Relaxed surfaces of Ce2Cu2As3O (P4/nmm)

Miller indices refer to the conventional cell with roughly a = 4.0 Å, c = 18.2 Å. A slab's termination, or an adsorbate's site, needn't be the most stable one. Unless it was free, the lattice is the bulk crystal's, which may come from another functional.

A (001) slab (12 As, 8 Ce, 8 Cu and 4 O atoms, net moment 0.5 μB), relaxed in RPBE:
32
Lattice="4.0171 0 0 0 8.0342 0 0 0 34.002" pbc="T T F"
As 1.004 4.472 7.602
As 3.013 2.952 7.898
Ce 3.013 4.926 10.139
Ce 3.013 1.068 10.317
As 1.004 7.02 11.001
As 1.004 3.008 11.218
Cu 3.013 7.007 12.709
Cu 1.004 0.938 12.768
Cu 3.013 3.033 12.82
Cu 1.004 5.07 12.758
As 3.013 0.97 14.172
As 3.013 5.055 14.197
Ce 1.004 3.014 15.752
Ce 1.004 7.03 15.759
O 1.004 1.009 17.009
O 3.013 3.008 16.993
O 1.004 5.017 16.992
O 3.013 7.034 17.01
Ce 3.013 5.022 18.243
Ce 3.013 1.003 18.25
As 1.004 3.047 19.83
As 1.004 6.996 19.805
Cu 1.004 0.984 21.182
Cu 3.013 3.079 21.234
Cu 3.013 6.981 21.244
Cu 1.004 5.044 21.293
As 3.013 1.009 22.784
As 3.013 5.032 23.001
Ce 1.004 2.949 23.685
Ce 1.004 7.126 23.863
As 1.004 1.065 26.104
As 3.013 7.58 26.4

A (001) slab with O added as an adsorbate (24 As, 16 Ce, 16 Cu and 9 O atoms, net moment 0.3 μB), relaxed in RPBE with the first 36 atoms held:
65
Lattice="8.0342 0 0 0 8.0342 0 0 0 34.002" pbc="T T F"
As 1.004 4.472 6.352
As 5.021 4.472 6.352
As 3.013 2.952 6.648
As 7.03 2.952 6.648
Ce 3.013 4.926 8.889
Ce 7.03 4.926 8.889
Ce 3.013 1.068 9.067
Ce 7.03 1.068 9.067
As 1.004 7.02 9.751
As 5.021 7.02 9.751
As 1.004 3.008 9.968
As 5.021 3.008 9.968
Cu 1.004 0.938 11.518
Cu 5.021 0.938 11.518
Cu 1.004 5.07 11.508
Cu 5.021 5.07 11.508
Cu 3.013 7.007 11.459
Cu 7.03 7.007 11.459
Cu 3.013 3.033 11.57
Cu 7.03 3.033 11.57
As 3.013 0.97 12.922
As 7.03 0.97 12.922
As 3.013 5.055 12.947
As 7.03 5.055 12.947
Ce 1.004 3.014 14.502
Ce 5.021 3.014 14.502
Ce 1.004 7.03 14.509
Ce 5.021 7.03 14.509
O 3.013 3.008 15.743
O 7.03 3.008 15.743
O 1.004 5.017 15.742
O 5.021 5.017 15.742
O 1.004 1.009 15.759
O 5.021 1.009 15.759
O 3.013 7.034 15.76
O 7.03 7.034 15.76
Ce 3.012 1.008 17.01
Ce 7.03 1.009 17.003
Ce 3.012 5.017 17
Ce 7.03 5.02 17.001
As 0.978 3.025 18.54
As 5.047 3.023 18.54
As 5.071 7.01 18.547
As 0.956 7.013 18.551
Cu 3.014 7.026 19.88
Cu 0.933 1.02 19.962
Cu 5.089 1.017 19.959
Cu 3.012 3.045 19.961
Cu 0.922 5 20.009
Cu 5.102 4.998 20.008
Cu 7.03 6.997 20.048
Cu 7.03 3.04 20.065
As 3.013 0.972 21.432
As 3.012 5.091 21.473
As 7.028 1.046 21.648
As 7.029 4.952 21.786
Ce 1.009 7.08 22.54
Ce 5.014 7.078 22.542
Ce 1.223 2.952 22.733
Ce 4.804 2.953 22.731
O 3.01 3.104 23.813
As 0.954 0.768 24.981
As 5.066 0.768 24.982
As 7.027 7.202 25.027
As 3.011 7.294 25.056

A (001) slab with O added as an adsorbate (24 As, 16 Ce, 16 Cu and 9 O atoms, net moment 1.2 μB), relaxed in RPBE with the first 36 atoms held:
65
Lattice="8.0342 0 0 0 8.0342 0 0 0 34.002" pbc="T T F"
As 1.004 4.472 6.352
As 5.021 4.472 6.352
As 3.013 2.952 6.648
As 7.03 2.952 6.648
Ce 3.013 4.926 8.889
Ce 7.03 4.926 8.889
Ce 3.013 1.068 9.067
Ce 7.03 1.068 9.067
As 1.004 7.02 9.751
As 5.021 7.02 9.751
As 1.004 3.008 9.968
As 5.021 3.008 9.968
Cu 1.004 0.938 11.518
Cu 5.021 0.938 11.518
Cu 1.004 5.07 11.508
Cu 5.021 5.07 11.508
Cu 3.013 7.007 11.459
Cu 7.03 7.007 11.459
Cu 3.013 3.033 11.57
Cu 7.03 3.033 11.57
As 3.013 0.97 12.922
As 7.03 0.97 12.922
As 3.013 5.055 12.947
As 7.03 5.055 12.947
Ce 1.004 3.014 14.502
Ce 5.021 3.014 14.502
Ce 1.004 7.03 14.509
Ce 5.021 7.03 14.509
O 3.013 3.008 15.743
O 7.03 3.008 15.743
O 1.004 5.017 15.742
O 5.021 5.017 15.742
O 1.004 1.009 15.759
O 5.021 1.009 15.759
O 3.013 7.034 15.76
O 7.03 7.034 15.76
Ce 3.012 1.005 16.999
Ce 7.033 1.004 17.005
Ce 3.01 5.022 16.994
Ce 7.031 5.019 16.989
As 0.999 3 18.538
As 5.019 7.059 18.529
As 5.032 2.978 18.627
As 0.995 7.043 18.582
Cu 5.042 5.069 19.942
Cu 4.915 0.947 20.037
Cu 1.106 1.012 20.031
Cu 2.962 2.977 19.985
Cu 7.086 3.082 20.001
Cu 1.004 5.013 19.995
Cu 7.014 6.95 19.976
Cu 3.011 7.065 19.993
As 7.06 0.99 21.501
As 3.066 5.035 21.511
As 7.003 5.031 21.646
As 2.97 0.999 21.765
Ce 5.006 3.004 22.323
Ce 0.999 6.927 22.716
Ce 5.01 7.032 22.69
Ce 1.018 3.16 22.776
As 6.687 1.361 24.084
O 1.368 4.952 24.089
As 2.709 5.942 24.987
As 7.079 7.292 25.193
As 1.406 8.008 25.456

A (001) slab (24 As, 16 Ce, 16 Cu and 8 O atoms, net moment 1 μB), relaxed in RPBE with the first 36 atoms held:
64
Lattice="8.0342 0 0 0 8.0342 0 0 0 34.002" pbc="T T F"
As 1.004 4.472 6.352
As 5.021 4.472 6.352
As 3.013 2.952 6.648
As 7.03 2.952 6.648
Ce 3.013 4.926 8.889
Ce 7.03 4.926 8.889
Ce 3.013 1.068 9.067
Ce 7.03 1.068 9.067
As 1.004 7.02 9.751
As 5.021 7.02 9.751
As 1.004 3.008 9.968
As 5.021 3.008 9.968
Cu 1.004 0.938 11.518
Cu 5.021 0.938 11.518
Cu 1.004 5.07 11.508
Cu 5.021 5.07 11.508
Cu 3.013 7.007 11.459
Cu 7.03 7.007 11.459
Cu 3.013 3.033 11.57
Cu 7.03 3.033 11.57
As 3.013 0.97 12.922
As 7.03 0.97 12.922
As 3.013 5.055 12.947
As 7.03 5.055 12.947
Ce 1.004 3.014 14.502
Ce 5.021 3.014 14.502
Ce 1.004 7.03 14.509
Ce 5.021 7.03 14.509
O 3.013 3.008 15.743
O 7.03 3.008 15.743
O 1.004 5.017 15.742
O 5.021 5.017 15.742
O 1.004 1.009 15.759
O 5.021 1.009 15.759
O 3.013 7.034 15.76
O 7.03 7.034 15.76
Ce 3.013 1.003 17.001
Ce 7.03 1.004 17.001
Ce 3.013 5.022 16.993
Ce 7.03 5.023 16.993
As 1.004 3.047 18.582
As 5.021 3.047 18.582
As 1.004 6.997 18.554
As 5.022 6.997 18.554
Cu 1.005 0.983 19.933
Cu 5.021 0.983 19.933
Cu 3.013 3.079 19.986
Cu 7.03 3.078 19.986
Cu 1.002 5.046 20.043
Cu 5.023 5.046 20.043
Cu 3.013 6.984 19.992
Cu 7.03 6.984 19.993
As 3.013 1.01 21.537
As 7.03 1.01 21.535
As 3.013 5.035 21.746
As 7.03 5.034 21.749
Ce 1.006 2.951 22.434
Ce 5.019 2.951 22.434
Ce 1.004 7.125 22.613
Ce 5.022 7.125 22.614
As 0.995 1.064 24.852
As 5.019 1.064 24.852
As 7.024 7.572 25.14
As 3.007 7.588 25.162
